Relaxed crystal structures

YCr2As3 (P63/mcm), relaxed in r2SCAN+rVV10:
{"group": "P6_3/mcm", "cell": {"a": 6.412, "c": 6.53}, "sites": [["Y", "2b", 0, 0, 0], ["Cr", "4d", "1/3", "2/3", 0], ["As", "6g", 0.3649, 0, 0.25]]}

YCr2As3 (P63/mmc), relaxed in r2SCAN+rVV10:
{"group": "P6_3/mmc", "cell": {"a": 3.876, "c": 17.433}, "sites": [["Y", "2a", 0, 0, 0], ["As", "4f", "1/3", "2/3", 0.1016], ["Cr", "4f", "2/3", "1/3", 0.1723], ["As", "2b", 0, 0, 0.25]]}

YCr2As3 (Cmcm), relaxed in r2SCAN+rVV10:
{"group": "Cmcm", "cell": {"a": 4.052, "b": 12.586, "c": 8.717}, "sites": [["Y", "4c", 0, 0.7766, 0.25], ["Cr", "4a", 0, 0, 0], ["Cr", "4c", 0, 0.5086, 0.25], ["As", "8f", 0, 0.3731, 0.0436], ["As", "4c", 0, 0.1086, 0.25]]}

YCr2As3 (P63/mmc), relaxed in r2SCAN+rVV10:
{"group": "P6_3/mmc", "cell": {"a": 3.877, "c": 105.157}, "sites": [["As", "2a", 0, 0, 0], ["Y", "4f", "1/3", "2/3", 0.0165], ["As", "4f", "2/3", "1/3", 0.0332], ["Y", "4e", 0, 0, 0.0496], ["As", "4f", "1/3", "2/3", 0.0664], ["Y", "4f", "2/3", "1/3", 0.0827], ["As", "4e", 0, 0, 0.0999], ["Cr", "4f", "1/3", "2/3", 0.1115], ["As", "4f", "2/3", "1/3", 0.1246], ["Cr", "4f", "1/3", "2/3", 0.1369], ["As", "4e", 0, 0, 0.1496], ["Cr", "4f", "1/3", "2/3", 0.1621], ["As", "4f", "2/3", "1/3", 0.1747], ["Cr", "4f", "1/3", "2/3", 0.1872], ["As", "4e", 0, 0, 0.1998], ["Cr", "4f", "1/3", "2/3", 0.2123], ["As", "4f", "2/3", "1/3", 0.2249], ["Cr", "4f", "1/3", "2/3", 0.2374], ["As", "2b", 0, 0, 0.25]]}

YCr2As3 (P21/m), relaxed in r2SCAN+rVV10:
{"group": "P2_1/m", "cell": {"a": 8.401, "b": 3.863, "c": 42.49, "beta": 89.98}, "sites": [["Cr", "2e", 0.8526, 0.25, 0.0243], ["Cr", "2e", 0.3529, 0.75, 0.0242], ["As", "2e", 0.1543, 0.25, 0.0158], ["As", "2e", 0.5514, 0.25, 0.033], ["Cr", "2e", 0.5574, 0.75, 0.0732], ["Cr", "2e", 0.0572, 0.25, 0.0728], ["As", "2e", 0.8583, 0.75, 0.0644], ["As", "2e", 0.2554, 0.75, 0.0809], ["Cr", "2e", 0.2636, 0.25, 0.1211], ["Cr", "2e", 0.7628, 0.75, 0.1217], ["As", "2e", 0.5648, 0.25, 0.1136], ["As", "2e", 0.9608, 0.25, 0.1296], ["Cr", "2e", 0.9679, 0.75, 0.1697], ["Cr", "2e", 0.4682, 0.25, 0.171], ["As", "2e", 0.2701, 0.75, 0.1603], ["As", "2e", 0.6671, 0.75, 0.1791], ["Cr", "2e", 0.6737, 0.25, 0.2201], ["Cr", "2e", 0.1775, 0.75, 0.2165], ["As", "2e", 0.9745, 0.25, 0.2101], ["As", "2e", 0.3742, 0.25, 0.2296], ["Cr", "2e", 0.3708, 0.75, 0.2708], ["Cr", "2e", 0.8815, 0.25, 0.2692], ["As", "2e", 0.6705, 0.75, 0.2601], ["As", "2e", 0.0685, 0.75, 0.2686], ["Y", "2e", 0.1217, 0.75, 0.3321], ["Y", "2e", 0.6296, 0.75, 0.3285], ["As", "2e", 0.3755, 0.25, 0.318], ["As", "2e", 0.8737, 0.25, 0.3299], ["Y", "2e", 0.3764, 0.25, 0.3978], ["Y", "2e", 0.8737, 0.25, 0.3978], ["As", "2e", 0.1272, 0.75, 0.3982], ["As", "2e", 0.6228, 0.75, 0.3966], ["Y", "2e", 0.1253, 0.75, 0.4664], ["Y", "2e", 0.6247, 0.75, 0.466], ["As", "2e", 0.3752, 0.25, 0.4655], ["As", "2e", 0.8748, 0.25, 0.4655]]}

YCr2As3 (I4/mmm), relaxed in r2SCAN+rVV10:
{"group": "I4/mmm", "cell": {"a": 4.071, "c": 17.576}, "sites": [["Y", "2a", 0, 0, 0], ["As", "2b", 0, 0, 0.5], ["As", "4e", 0, 0, 0.1711], ["Cr", "4d", 0, 0.5, 0.25]]}

YCr2As3 (R-3c), relaxed in r2SCAN+rVV10:
{"group": "R-3c", "cell": {"a": 6.468, "c": 19.451}, "sites": [["Y", "6b", 0, 0, 0], ["Cr", "12c", 0, 0, 0.3387], ["As", "18e", 0.3004, 0, 0.25]]}

YCr2As3 (P63/mmc), relaxed in r2SCAN+rVV10:
{"group": "P6_3/mmc", "cell": {"a": 3.871, "c": 35.006}, "sites": [["Y", "4f", "1/3", "2/3", 0.5495], ["Cr", "4e", 0, 0, 0.1355], ["Cr", "4e", 0, 0, 0.2122], ["As", "2a", 0, 0, 0], ["As", "2c", "1/3", "2/3", 0.25], ["As", "4f", "1/3", "2/3", 0.1008], ["As", "4f", "1/3", "2/3", 0.6749]]}
